Relaxed point defects in NaGaMg2Te4 (I-42m)

Each is one defect in a periodic cell, named by the atoms that it adds and removes. Nearby atoms may have rearranged, and its site needn't be the most stable one. Unless it was free, the lattice is the bulk crystal's, which may come from another functional.

One Te vacancy (Ga6Mg12Na6Te23, charge -2), relaxed in r2SCAN+rVV10:
47
Lattice="-10.1338 3.3779 -5.8614 -3.3779 10.1338 5.8614 3.3779 10.1338 -5.8614" pbc="T T T"
Mg -6.829 10.212 -8.894
Mg -3.837 14.104 -8.624
Te -8.335 8.375 -7.549
Te -5.226 11.931 -7.345
Te -8.255 14.978 -7.334
Ga -6.81 13.372 -5.858
Na -10.082 16.906 -5.855
Ga -7.401 6.325 -5.801
Na -3.519 9.939 -5.781
Na -9.688 3.843 -5.557
Te 1.577 8.445 -4.571
Te -5.498 8.039 -4.419
Te -8.319 11.855 -4.365
Te -1.523 11.926 -4.431
Te -5.232 14.955 -4.419
Te -8.261 18.802 -4.37
Mg -3.483 6.787 -3.004
Mg -10.081 13.513 -2.959
Mg -3.346 13.479 -2.971
Mg -6.787 16.826 -2.985
Mg -6.713 10.019 -2.942
Mg 0.01 10.109 -2.939
Mg -9.418 6.215 -2.791
Te -8.664 15.395 -1.571
Te -4.904 18.455 -1.624
Te -1.709 1.866 -1.461
Te -1.864 8.562 -1.511
Te -4.897 11.633 -1.508
Te -1.831 15.382 -1.539
Te -4.799 4.866 -1.444
Te -8.614 8.659 -1.419
Te -11.675 11.767 -1.408
Na -6.881 13.501 -0.095
Ga -3.365 16.977 -0.106
Na -0.072 6.587 -0.002
Na -6.713 6.75 -0.041
Ga -3.366 10.115 -0.009
Ga -3.243 3.378 0.078
Ga -10.089 10.253 0.081
Te -4.965 15.455 1.327
Te -4.873 8.615 1.53
Te -1.862 11.663 1.461
Te -1.659 4.661 1.741
Te -8.763 11.881 1.661
Mg -3.412 13.64 2.809
Mg -3.239 6.723 2.931
Mg -6.764 10.287 2.899

One Mg vacancy (Ga6Mg11Na6Te24, charge -2), relaxed in r2SCAN+rVV10:
47
Lattice="-10.1338 3.3779 -5.8614 -3.3779 10.1338 5.8614 3.3779 10.1338 -5.8614" pbc="T T T"
Na -6.745 13.74 -11.312
Mg -6.756 10.083 -8.82
Te -8.07 14.989 -7.632
Te -5.211 11.93 -7.386
Te -8.245 8.264 -7.291
Ga -6.816 13.496 -5.976
Na -3.337 10.105 -5.931
Ga -6.709 6.706 -5.767
Ga 0.019 13.571 -5.728
Na -10.141 9.893 -5.512
Te -5.234 15.019 -4.465
Te -8.29 18.747 -4.472
Te 1.476 8.233 -4.363
Te -1.542 11.915 -4.354
Te -8.277 12.017 -4.366
Te -5.157 8.323 -4.342
Te -8.222 5.473 -4.114
Mg -6.78 3.424 -2.978
Mg -3.384 13.517 -2.996
Mg -6.765 16.881 -3.035
Mg -3.373 6.76 -2.858
Mg -6.803 10.12 -2.89
Mg -10.175 13.52 -2.932
Mg 0.022 10.106 -2.821
Te -8.855 8.697 -1.746
Te -4.885 18.375 -1.556
Te -4.887 4.868 -1.452
Te -4.861 11.634 -1.521
Te -8.59 15.378 -1.52
Te -1.882 15.367 -1.509
Te -1.829 1.87 -1.415
Te -11.802 11.82 -1.401
Te -1.776 8.514 -1.346
Na -6.975 6.821 -0.352
Na 0.191 13.45 -0.354
Ga -10.132 10.197 -0.109
Ga -3.356 10.118 0.007
Na -6.748 13.487 -0.038
Ga -3.402 16.853 -0.004
Te -4.987 8.6 1.394
Te -1.808 11.724 1.406
Te -8.622 11.667 1.495
Te -4.923 15.345 1.517
Te -1.907 4.736 1.797
Mg -3.396 6.794 2.882
Mg -6.724 10.178 2.94
Mg -3.343 13.505 2.972

One Mg vacancy (Ga6Mg11Na6Te24, charge -1, atomic moments summing to 0.6 μB), relaxed in r2SCAN+rVV10:
47
Lattice="-10.1338 3.3779 -5.8614 -3.3779 10.1338 5.8614 3.3779 10.1338 -5.8614" pbc="T T T"
Na -6.709 13.713 -11.063
Mg -6.773 10.018 -8.785
Mg -3.287 13.42 -8.779
Te -8.037 15.009 -7.751
Te -5.224 11.912 -7.385
Te -8.26 8.207 -7.243
Ga -6.772 13.574 -6.017
Na -3.368 10.125 -5.834
Ga -6.681 6.703 -5.738
Na -10.09 10.052 -5.688
Ga 0.108 13.468 -5.701
Te -5.201 15.102 -4.531
Te -8.317 18.715 -4.481
Te -8.29 12.122 -4.421
Te 1.466 8.162 -4.326
Te -5.189 8.321 -4.272
Te -1.503 11.935 -4.306
Te -8.054 5.435 -3.961
Mg -3.402 13.554 -3.03
Mg -6.761 16.891 -3.019
Mg -3.37 6.722 -2.856
Mg -6.872 10.185 -2.946
Mg -10.209 13.565 -2.939
Mg -3.329 20.241 -2.868
Mg 0.029 10.064 -2.833
Te -9.009 8.742 -1.846
Te -4.897 11.656 -1.575
Te -8.597 15.382 -1.511
Te -1.892 15.369 -1.515
Te -4.923 18.375 -1.482
Te -4.816 4.816 -1.387
Te -1.826 8.547 -1.389
Te -11.838 11.887 -1.362
Te -1.747 1.766 -1.343
Na -6.983 6.831 -0.566
Na 0.179 13.425 -0.404
Ga -10.213 10.215 -0.093
Na -6.766 13.482 -0.056
Ga -3.403 10.141 -0.025
Ga -3.428 16.816 0.018
Te -5.026 8.58 1.334
Te -1.834 11.733 1.365
Te -8.569 11.581 1.465
Te -4.934 15.295 1.537
Te -1.847 4.91 1.698
Mg -3.446 6.869 2.944
Mg -3.35 13.464 2.989

One Ga vacancy (Ga5Mg12Na6Te24, charge -3), relaxed in r2SCAN+rVV10:
47
Lattice="-10.1338 3.3779 -5.8614 -3.3779 10.1338 5.8614 3.3779 10.1338 -5.8614" pbc="T T T"
Na -6.814 13.517 -11.28
Mg -3.384 13.361 -8.896
Mg -6.571 10.174 -8.782
Mg -6.961 16.855 -8.812
Te -5.282 12.124 -7.477
Te -8.285 8.344 -7.396
Te -8.229 14.944 -7.44
Na -3.517 10.275 -6.045
Ga -6.773 6.824 -5.871
Ga -6.731 20.186 -5.851
Na -9.937 10.319 -5.767
Na -9.994 16.666 -5.848
Na -3.508 16.697 -5.811
Te -1.612 12.078 -4.465
Te -5.24 8.366 -4.39
Te -8.221 5.342 -4.308
Te -5.297 14.927 -4.293
Te -8.199 18.645 -4.347
Te 1.408 8.198 -4.187
Te -8.215 12.126 -4.232
Mg -3.375 6.796 -3.001
Mg -6.905 10.177 -2.939
Mg -0.039 10.335 -2.935
Mg -3.385 13.671 -2.925
Mg -6.567 16.827 -2.916
Mg -0.003 16.887 -2.87
Mg -10.144 13.348 -2.842
Te -4.902 4.891 -1.626
Te -4.785 11.555 -1.582
Te -8.706 15.469 -1.568
Te -8.663 8.514 -1.515
Te -1.808 8.596 -1.515
Te -1.794 1.833 -1.41
Te -4.851 18.473 -1.396
Te -11.77 11.657 -1.281
Te -1.747 15.323 -1.332
Na -6.751 13.503 -0.466
Ga -3.407 3.435 -0.05
Ga -3.365 10.07 -0.002
Ga -3.352 16.874 0.054
Te -8.46 11.641 1.337
Te -1.864 5.03 1.37
Te -4.987 15.28 1.387
Te -4.939 8.527 1.458
Te -1.884 11.567 1.569
Mg -6.703 10.137 2.935
Mg -3.381 13.524 2.924

One Ga vacancy (Ga5Mg12Na6Te24, charge -2, atomic moments summing to 0.5 μB), loosely relaxed in r2SCAN+rVV10:
47
Lattice="-10.1338 3.3779 -5.8614 -3.3779 10.1338 5.8614 3.3779 10.1338 -5.8614" pbc="T T T"
Na -6.737 13.535 -11.312
Mg -6.644 10.182 -8.873
Mg -6.958 16.841 -8.79
Te -5.333 12.133 -7.583
Te -8.257 14.917 -7.45
Te -8.312 8.425 -7.367
Na -3.506 10.277 -6.247
Na -10.051 16.676 -5.956
Ga -6.79 6.947 -5.819
Ga -6.722 20.219 -5.84
Na -3.625 16.619 -5.75
Na -9.851 10.399 -5.613
Te -1.627 12.005 -4.521
Te 1.398 8.198 -4.35
Te -5.153 8.436 -4.399
Te -8.26 18.646 -4.429
Te -8.199 5.403 -4.292
Te -5.529 14.693 -4.227
Te -7.981 12.285 -4.053
Mg -6.757 3.281 -3.031
Mg -3.364 6.792 -2.961
Mg -0.024 10.27 -2.987
Mg -6.72 16.817 -2.95
Mg -3.411 13.5 -2.933
Mg -0.007 16.855 -2.868
Mg -6.734 10.149 -2.817
Mg -10.104 13.496 -2.768
Te -4.925 4.91 -1.565
Te -4.877 18.399 -1.558
Te -8.646 8.547 -1.518
Te -1.736 8.558 -1.468
Te -8.711 15.541 -1.456
Te -1.787 1.839 -1.416
Te -4.743 11.541 -1.423
Te -11.708 11.662 -1.361
Te -1.841 15.287 -1.443
Na -6.786 13.497 -0.451
Ga -3.401 3.419 -0.041
Ga -3.422 16.837 -0.024
Ga -3.28 10.012 0.071
Te -1.852 5.008 1.392
Te -8.472 11.656 1.372
Te -5.01 15.278 1.387
Te -4.928 8.493 1.462
Te -1.842 11.597 1.597
Mg -6.673 10.142 2.915
Mg -3.383 13.556 2.942

One interstitial Ga atom (Ga7Mg12Na6Te24, charge +3), relaxed in r2SCAN+rVV10:
49
Lattice="-10.1338 3.3779 -5.8614 -3.3779 10.1338 5.8614 3.3779 10.1338 -5.8614" pbc="T T T"
Na -6.869 13.334 -11.46
Mg -6.778 10.136 -8.803
Mg -3.56 13.505 -8.823
Mg -6.755 16.833 -8.802
Te -5.314 11.998 -7.363
Te -8.275 8.382 -7.263
Te -8.304 15.092 -7.301
Ga -6.744 6.783 -5.888
Na -3.519 10.101 -5.895
Ga -6.746 13.577 -5.863
Na -10.035 10.156 -5.591
Ga -0.021 13.441 -5.623
Na -9.935 16.966 -5.547
Te -8.315 5.23 -4.476
Te -5.075 15.046 -4.471
Te -1.597 11.869 -4.368
Te -5.217 8.188 -4.318
Te -8.194 12.118 -4.271
Te -8.029 18.985 -4.262
Te 1.288 8.136 -4.211
Ga -3.367 3.331 -3.276
Mg -6.653 16.833 -3.075
Mg -6.68 10.16 -3.035
Mg -10.188 13.592 -3.012
Mg -3.271 6.882 -2.865
Mg -3.345 13.488 -2.913
Mg -0.047 16.88 -2.893
Mg -3.445 20.087 -2.913
Mg -0.081 10.162 -2.758
Te -8.61 8.684 -1.653
Te -8.685 15.526 -1.682
Te -1.922 1.886 -1.528
Te -4.813 4.769 -1.547
Te -4.813 11.556 -1.546
Te -11.734 11.783 -1.525
Te -1.765 15.245 -1.387
Te -4.99 18.34 -1.428
Te -1.784 8.552 -1.273
Na -6.848 13.47 -0.709
Ga -10.228 10.122 -0.297
Na -6.767 6.861 -0.175
Ga -3.281 16.908 -0.175
Ga -3.393 10.105 0.059
Te -4.943 8.564 1.5
Te -1.901 11.712 1.45
Te -8.503 11.761 1.514
Te -5.036 15.202 1.508
Te -1.877 4.888 1.555
Mg -3.221 13.559 2.991

Te in place of one Na atom (Ga6Mg12Na5Te25, charge +1), relaxed in r2SCAN+rVV10:
48
Lattice="-10.1338 3.3779 -5.8614 -3.3779 10.1338 5.8614 3.3779 10.1338 -5.8614" pbc="T T T"
Mg -6.621 10.139 -8.729
Te -8.233 8.35 -7.347
Te -5.222 12.061 -7.341
Te -8.239 15.074 -7.344
Na -3.382 10.146 -5.926
Ga -6.718 6.823 -5.815
Na -10.138 10.116 -5.806
Ga -6.777 13.525 -5.829
Ga -0.075 13.602 -5.771
Ga -6.667 20.202 -5.757
Te -8.316 5.241 -4.556
Te -1.573 11.998 -4.391
Te -5.229 15.06 -4.383
Te -8.279 18.714 -4.374
Te 1.383 8.146 -4.3
Te -5.204 8.344 -4.34
Te -8.305 12.02 -4.332
Mg -6.825 3.454 -3.02
Mg -10.082 6.72 -3.001
Mg -3.365 6.809 -2.925
Mg -6.731 10.19 -2.916
Mg -0.012 10.283 -2.879
Mg -3.397 13.543 -2.943
Mg -10.096 13.611 -2.872
Mg -6.741 16.883 -2.928
Mg -0.071 16.945 -2.942
Te -4.879 4.887 -1.567
Te -8.626 8.647 -1.552
Te -1.945 1.927 -1.489
Te -1.775 8.627 -1.508
Te -11.575 11.566 -1.489
Te -4.867 11.69 -1.482
Te -1.84 15.356 -1.483
Te -4.88 18.404 -1.49
Te -8.567 15.423 -1.433
Te -0.569 19.691 -0.427
Na -6.789 6.726 -0.124
Ga -3.493 16.748 -0.06
Ga -3.337 10.143 -0.048
Na -6.787 13.47 0.008
Na -0.005 13.489 0.01
Te -4.898 8.579 1.339
Te -1.856 11.637 1.517
Te -1.885 4.915 1.554
Te -8.605 11.628 1.583
Te -4.928 15.309 1.553
Mg -6.679 10.047 2.9
Mg -3.281 13.521 2.976

Te in place of one Na atom (Ga6Mg12Na5Te25, charge +3), relaxed in r2SCAN+rVV10:
48
Lattice="-10.1338 3.3779 -5.8614 -3.3779 10.1338 5.8614 3.3779 10.1338 -5.8614" pbc="T T T"
Mg -6.861 16.905 -8.78
Mg -6.658 10.138 -8.701
Mg -3.389 13.304 -8.703
Te -8.25 15.022 -7.357
Te -8.267 8.294 -7.335
Te -5.194 11.905 -7.172
Ga -6.688 6.754 -6.001
Ga -6.721 13.561 -5.827
Ga -0.065 13.522 -5.707
Ga -6.738 20.179 -5.686
Na -3.592 9.917 -5.462
Te -5.135 15.158 -4.507
Te -8.274 5.183 -4.391
Te 1.526 8.27 -4.373
Te -8.315 12.05 -4.41
Te -1.59 11.954 -4.374
Te -8.324 18.697 -4.325
Te -5.554 8.011 -4.02
Mg -10.079 13.616 -2.967
Mg -3.41 13.578 -2.997
Mg -6.669 16.894 -2.965
Mg -3.428 20.169 -2.989
Mg -3.302 6.754 -2.918
Mg -0.038 10.23 -2.874
Mg -6.846 10.286 -2.885
Te -4.725 4.692 -1.674
Te -8.766 8.728 -1.583
Te -1.871 1.878 -1.483
Te -1.858 8.636 -1.506
Te -11.618 11.631 -1.478
Te -4.899 11.718 -1.531
Te -8.496 15.348 -1.467
Te -1.816 15.377 -1.549
Te -4.991 18.51 -1.395
Na -6.678 6.756 -0.435
Ga -3.391 16.882 -0.198
Ga -3.413 10.161 -0.052
Na -0.003 6.776 -0.022
Na -0.008 13.494 -0.036
Na -6.625 13.583 0.119
Te -4.983 8.591 1.343
Te -1.863 4.94 1.473
Te -1.865 11.632 1.465
Te -8.571 11.666 1.45
Te -4.726 15.491 1.551
Mg -3.469 6.802 2.816
Mg -3.261 13.518 2.881
Te -3.388 10.098 5.823

Te in place of one Na atom (Ga6Mg12Na5Te25, charge -1), loosely relaxed in r2SCAN+rVV10:
48
Lattice="-10.1338 3.3779 -5.8614 -3.3779 10.1338 5.8614 3.3779 10.1338 -5.8614" pbc="T T T"
Mg -3.347 13.386 -8.754
Mg -6.754 10.035 -8.708
Te -8.257 8.09 -7.327
Te -8.167 14.999 -7.334
Te -5.189 11.884 -7.241
Ga -6.733 6.615 -5.788
Ga -6.726 13.445 -5.81
Na -3.7 17.023 -5.839
Ga -6.823 20.31 -5.833
Na -3.269 10.128 -5.703
Ga -0.27 13.832 -5.571
Te -8.244 5.042 -4.386
Te -5.205 8.195 -4.357
Te 1.701 8.253 -4.361
Te -8.32 11.912 -4.408
Te -8.282 18.687 -4.351
Te -5.255 14.992 -4.283
Te -1.493 12.037 -4.156
Mg -10.053 6.636 -3.024
Mg -6.748 10.086 -2.969
Mg 0.186 10.086 -2.963
Mg -3.349 6.621 -2.945
Mg -10.146 13.481 -2.934
Mg -3.403 13.536 -2.788
Mg -6.734 16.902 -2.837
Te -2.658 2.595 -1.839
Te -1.82 8.6 -1.683
Te -8.756 8.696 -1.617
Te -4.952 11.631 -1.47
Te -1.848 15.47 -1.523
Te -5.153 5.083 -1.388
Te -8.546 15.28 -1.449
Te -4.828 18.419 -1.404
Te -11.746 11.842 -1.299
Na -0.013 6.689 -0.184
Na 0.081 13.594 -0.231
Ga -3.311 10.082 -0.126
Ga -3.315 16.896 0.124
Na -6.745 13.46 0.195
Te -4.834 8.455 1.239
Te -1.677 11.618 1.225
Te -1.816 4.975 1.603
Te -8.559 11.445 1.594
Te -4.711 15.267 1.6
Mg -3.317 6.902 3.002
Mg -3.234 13.094 3.04
Mg -6.404 9.936 3.053
Te -4.106 10.812 4.59

Te in place of one Na atom (Ga6Mg12Na5Te25, charge +2, atomic moments summing to 0.6 μB), relaxed in r2SCAN+rVV10:
48
Lattice="-10.1338 3.3779 -5.8614 -3.3779 10.1338 5.8614 3.3779 10.1338 -5.8614" pbc="T T T"
Mg -3.427 13.47 -8.84
Mg -6.818 16.871 -8.83
Mg -6.627 10.137 -8.745
Te -8.269 8.342 -7.382
Te -5.227 12.018 -7.306
Te -8.272 15.048 -7.341
Ga -6.737 6.798 -5.944
Na -10.128 10.136 -5.821
Na -3.465 10.063 -5.815
Ga -6.769 13.535 -5.83
Ga -0.126 13.603 -5.777
Na -10.155 16.842 -5.819
Ga -6.663 20.146 -5.741
Te -8.325 5.227 -4.497
Te 1.478 8.24 -4.382
Te -8.297 12.015 -4.351
Te -1.602 11.987 -4.405
Te -5.206 15.068 -4.409
Te -8.283 18.692 -4.356
Te -5.337 8.235 -4.282
Mg -3.353 6.814 -2.935
Mg -6.767 10.203 -2.897
Mg -0.046 10.271 -2.893
Mg -3.421 13.52 -2.943
Mg -10.086 13.573 -2.903
Mg -6.726 16.863 -2.937
Te -4.877 4.866 -1.621
Te -8.653 8.618 -1.57
Te -1.949 1.952 -1.474
Te -1.804 8.628 -1.496
Te -11.567 11.549 -1.455
Te -4.887 11.672 -1.461
Te -1.82 15.33 -1.51
Te -4.912 18.44 -1.495
Te -8.555 15.374 -1.449
Te -0.278 19.979 -0.271
Ga -3.427 16.812 -0.155
Na -6.741 6.749 -0.125
Ga -3.353 10.137 -0.015
Na -6.713 13.527 0.064
Te -4.896 8.592 1.427
Te -1.887 4.925 1.488
Te -8.585 11.637 1.506
Te -1.868 11.621 1.55
Te -4.838 15.43 1.532
Mg -3.422 6.764 2.899
Mg -6.733 10.083 2.888
Mg -3.313 13.536 2.922

Te in place of one Na atom (Ga6Mg12Na5Te25, charge -2, atomic moments summing to 0.6 μB), loosely relaxed in r2SCAN+rVV10:
48
Lattice="-10.1338 3.3779 -5.8614 -3.3779 10.1338 5.8614 3.3779 10.1338 -5.8614" pbc="T T T"
Mg -6.75 10.002 -8.711
Mg -3.259 13.398 -8.702
Te -8.163 14.991 -7.353
Te -8.269 8.064 -7.314
Te -5.198 11.89 -7.252
Ga -6.795 20.269 -5.877
Ga -6.723 6.578 -5.797
Na -3.23 10.116 -5.798
Ga -6.744 13.434 -5.807
Ga -0.279 13.87 -5.667
Na -3.841 17.169 -5.63
Te -8.202 4.992 -4.384
Te -5.143 8.173 -4.423
Te 1.707 8.249 -4.352
Te -8.344 11.908 -4.396
Te -8.259 18.641 -4.305
Te -1.472 12.024 -4.229
Te -5.284 14.959 -4.245
Mg -10.031 6.597 -3.085
Mg -6.706 10.05 -3.031
Mg 0.168 10.077 -2.971
Mg -3.413 6.557 -2.881
Mg -10.238 13.463 -2.915
Mg -3.362 13.514 -2.821
Mg -6.751 16.869 -2.779
Te -2.712 2.788 -2.014
Te -8.709 8.643 -1.726
Te -1.825 8.57 -1.678
Te -4.938 11.623 -1.505
Te -1.847 15.467 -1.532
Te -4.764 18.428 -1.486
Te -8.553 15.208 -1.438
Te -5.316 5.211 -1.24
Te -11.818 11.867 -1.203
Na 0.132 13.629 -0.263
Na -0.034 6.648 -0.138
Ga -3.295 10.093 -0.135
Ga -3.32 16.917 0.11
Na -6.726 13.415 0.257
Te -4.834 8.511 1.248
Te -1.672 11.663 1.196
Te -1.857 4.961 1.639
Te -8.547 11.409 1.624
Te -4.726 15.312 1.589
Mg -3.335 6.951 3.017
Mg -6.302 10.083 3.111
Mg -3.287 13.052 3.083
Te -3.98 10.744 4.59

Te in place of one Mg atom (Ga6Mg11Na6Te25, charge +1, atomic moments summing to 0.6 μB), relaxed in r2SCAN+rVV10:
48
Lattice="-10.1338 3.3779 -5.8614 -3.3779 10.1338 5.8614 3.3779 10.1338 -5.8614" pbc="T T T"
Na -6.772 13.504 -11.628
Te -7.054 16.497 -9.128
Mg -6.787 10.096 -8.78
Mg -3.228 13.376 -8.707
Te -5.238 11.973 -7.379
Te -8.284 8.246 -7.311
Te -8.423 14.883 -7.176
Ga -6.644 6.799 -5.896
Na -3.379 10.135 -5.862
Ga -0.03 13.504 -5.869
Na -10.081 10.12 -5.799
Ga -6.626 13.465 -5.78
Te -7.988 5.025 -4.476
Te 1.508 8.24 -4.359
Te -8.279 12.047 -4.362
Te -1.516 11.987 -4.359
Te -5.166 15.083 -4.392
Te -8.264 18.786 -4.374
Te -5.218 8.303 -4.329
Mg -0.096 10.024 -2.979
Mg -6.715 16.936 -2.967
Mg -3.365 6.75 -2.927
Mg -6.755 10.18 -2.943
Mg -3.354 13.529 -2.933
Mg -10.146 13.585 -2.931
Mg -3.348 20.28 -2.876
Mg -0.122 17.068 -2.803
Te -4.889 4.906 -1.476
Te -8.655 8.678 -1.541
Te -11.656 11.74 -1.477
Te -4.87 11.664 -1.525
Te -8.551 15.403 -1.539
Te -1.882 15.395 -1.474
Te -4.894 18.426 -1.471
Te -1.816 1.87 -1.421
Te -1.858 8.559 -1.422
Na -6.78 6.808 -0.12
Ga -3.386 10.142 -0.007
Ga -10.153 10.184 -0.011
Na -6.732 13.516 -0.045
Na -0.039 13.616 0.043
Ga -3.421 16.874 0.019
Te -4.962 8.647 1.447
Te -2.058 5.077 1.487
Te -8.529 11.622 1.455
Te -1.864 11.678 1.461
Te -4.917 15.348 1.509
Mg -3.38 13.502 2.934

Na in place of one Te atom (Ga6Mg12Na7Te23, charge +1), relaxed in r2SCAN+rVV10:
48
Lattice="-10.1338 3.3779 -5.8614 -3.3779 10.1338 5.8614 3.3779 10.1338 -5.8614" pbc="T T T"
Mg -6.836 10.108 -9.066
Te -5.262 12.135 -7.705
Te -8.173 8.285 -7.516
Mg -2.544 12.745 -7.521
Te -8.24 15.012 -7.541
Mg -7.56 17.739 -7.441
Na -3.748 9.82 -6.021
Ga -6.81 13.403 -5.954
Ga -7.314 6.267 -5.733
Na -3.315 16.914 -5.44
Te 1.603 8.407 -4.712
Te -1.638 11.991 -4.727
Te -8.216 18.681 -4.659
Te -8.282 11.824 -4.538
Te -5.31 14.929 -4.465
Te -5.475 8.036 -4.439
Na -8.729 4.984 -3.279
Mg -0.028 10.118 -3.197
Mg -3.405 6.879 -3.075
Mg -6.656 10.065 -3.041
Mg -9.94 13.481 -3.036
Mg -3.409 13.467 -3.025
Mg -6.824 16.788 -2.988
Te -4.908 18.451 -1.713
Te -1.799 8.664 -1.599
Te -1.843 15.347 -1.611
Te -8.686 15.389 -1.551
Te -1.839 2.138 -1.527
Te -11.383 11.598 -1.514
Te -4.874 11.633 -1.529
Te -4.818 5.129 -1.329
Te -8.377 8.626 -1.315
Na -0.013 6.625 -0.236
Na -6.772 13.575 -0.17
Ga -3.402 16.94 -0.182
Ga -3.297 10.162 -0.052
Ga -3.261 3.588 0.117
Ga -9.865 10.246 0.125
Na -0.22 13.335 0.058
Te -4.937 15.474 1.322
Te -4.762 8.701 1.572
Te -1.912 11.571 1.641
Te -1.692 4.937 1.7
Te -8.506 11.84 1.662
Mg -3.347 13.729 2.793
Mg -6.625 10.241 2.925
Mg -3.293 6.817 2.964
Na -3.334 10.148 5.124

Na in place of one Te atom (Ga6Mg12Na7Te23, charge -1), relaxed in r2SCAN+rVV10:
48
Lattice="-10.1338 3.3779 -5.8614 -3.3779 10.1338 5.8614 3.3779 10.1338 -5.8614" pbc="T T T"
Mg -6.819 10.268 -9.047
Mg -3.624 13.476 -8.557
Mg -6.803 16.584 -8.469
Te -8.32 8.37 -7.802
Te -5.337 11.781 -7.214
Te -8.503 14.899 -7.068
Ga -7.332 6.358 -6.181
Na -3.302 10.02 -5.794
Ga -6.866 13.323 -5.762
Na -3.369 16.85 -5.58
Na -10.189 16.992 -5.557
Na -9.502 4.065 -5.381
Te -5.356 8.151 -4.669
Te 1.578 8.525 -4.641
Te -1.486 11.99 -4.371
Te -5.255 14.863 -4.358
Te -8.169 18.877 -4.404
Te -8.381 11.752 -4.341
Na -7.151 6.372 -3.242
Mg -3.523 6.771 -3.086
Mg -6.724 16.887 -3.061
Mg -6.679 9.959 -3.026
Mg -10.132 13.483 -3.029
Mg -0.029 10.059 -2.941
Mg -3.342 13.448 -2.883
Te -8.632 15.407 -1.788
Te -4.852 18.453 -1.666
Te -1.904 8.49 -1.553
Te -4.919 11.555 -1.526
Te -1.819 15.372 -1.484
Te -1.672 1.931 -1.35
Te -4.92 4.889 -1.438
Te -8.583 8.559 -1.414
Te -11.639 11.849 -1.306
Na -6.867 13.539 -0.269
Na -0.02 6.536 -0.157
Ga -3.366 16.978 -0.091
Ga -3.376 10.053 -0.04
Ga -9.998 10.293 0.044
Ga -3.272 3.446 0.099
Te -5.018 15.441 1.274
Te -1.952 11.612 1.463
Te -4.843 8.61 1.577
Te -8.573 11.846 1.621
Te -1.722 4.84 1.72
Mg -3.506 13.605 2.742
Mg -6.627 10.288 2.989
Mg -3.252 6.82 3.077

Na in place of one Ga atom (Ga5Mg12Na7Te24, charge -2), relaxed in r2SCAN+rVV10:
48
Lattice="-10.1338 3.3779 -5.8614 -3.3779 10.1338 5.8614 3.3779 10.1338 -5.8614" pbc="T T T"
Na -6.817 13.525 -10.935
Mg -6.661 10.091 -8.954
Te -5.227 12.125 -7.884
Te -8.499 15.169 -7.663
Te -8.353 8.363 -7.486
Na -3.58 10.354 -6.191
Ga -6.822 6.907 -5.938
Na -6.8 13.578 -5.861
Na -9.921 10.326 -5.83
Na -3.498 16.614 -5.75
Na -9.949 16.613 -5.524
Te -1.678 12.096 -4.578
Te -5.204 8.405 -4.51
Te -8.173 5.433 -4.304
Te -8.091 18.666 -4.331
Te 1.299 8.147 -4.179
Te -8.36 11.965 -3.931
Te -5.138 14.985 -3.882
Mg -6.577 3.337 -3.202
Mg -3.376 6.759 -3.108
Mg -0.21 10.266 -3.058
Mg -10.288 6.848 -3.02
Mg -6.806 10.023 -2.846
Mg -6.589 16.944 -2.751
Mg 0.02 16.861 -2.777
Mg -10.315 13.376 -2.702
Mg -3.186 13.535 -2.718
Te -8.807 15.539 -1.653
Te -4.876 4.925 -1.619
Te -4.715 11.437 -1.566
Te -1.823 8.513 -1.54
Te -8.63 8.458 -1.419
Te -1.733 1.815 -1.326
Te -4.811 18.549 -1.349
Te -1.639 15.271 -1.172
Te -11.834 11.667 -1.116
Na -6.756 13.498 -0.97
Ga -3.362 3.453 -0.055
Ga -3.38 9.916 0.034
Ga -10.029 10.123 0.04
Ga -3.403 16.805 0.03
Te -8.293 11.717 1.233
Te -5.091 15.181 1.238
Te -1.861 5.106 1.348
Te -4.956 8.443 1.53
Te -1.953 11.486 1.576
Mg -6.643 10.182 2.945
Mg -3.473 13.498 2.859

Na in place of one Ga atom (Ga5Mg12Na7Te24, charge -1, atomic moments summing to 0.6 μB), relaxed in r2SCAN+rVV10:
48
Lattice="-10.1338 3.3779 -5.8614 -3.3779 10.1338 5.8614 3.3779 10.1338 -5.8614" pbc="T T T"
Na -6.83 13.616 -11.122
Mg -6.837 10.084 -9.093
Te -5.401 12.264 -8.117
Te -8.159 14.799 -7.863
Te -8.393 8.479 -7.429
Na -3.629 10.426 -6.356
Ga -6.757 7.051 -5.963
Na -9.766 16.467 -5.775
Ga -6.703 20.255 -5.802
Na -6.743 13.303 -5.663
Na -9.983 10.284 -5.573
Na -3.43 16.666 -5.588
Te -1.672 12.042 -4.577
Te -5.163 8.521 -4.491
Te -8.16 5.513 -4.437
Te 1.284 8.186 -4.417
Te -8.178 18.673 -4.325
Te -5.143 14.955 -3.904
Te -8.374 11.927 -3.71
Mg -6.578 3.52 -3.263
Mg -3.369 6.817 -3.082
Mg -0.228 10.135 -3.131
Mg -10.179 6.842 -3.029
Mg -6.621 16.916 -2.811
Mg -6.782 9.975 -2.707
Mg -3.227 13.471 -2.726
Mg -0.038 16.847 -2.717
Mg -10.321 13.445 -2.604
Te -4.901 4.993 -1.573
Te -8.775 15.584 -1.593
Te -1.761 8.487 -1.459
Te -4.706 11.426 -1.464
Te -1.749 1.887 -1.396
Te -4.859 18.529 -1.436
Te -8.634 8.411 -1.313
Te -1.684 15.199 -1.181
Te -11.852 11.656 -1.126
Na -6.788 13.47 -0.911
Ga -3.391 3.448 -0.07
Ga -3.487 16.757 -0.051
Ga -3.284 9.956 0.102
Te -8.392 11.711 1.316
Te -5.127 15.2 1.265
Te -1.93 5.005 1.486
Te -4.889 8.505 1.585
Te -1.835 11.569 1.573
Mg -3.418 13.566 2.839
Mg -6.647 10.194 2.952
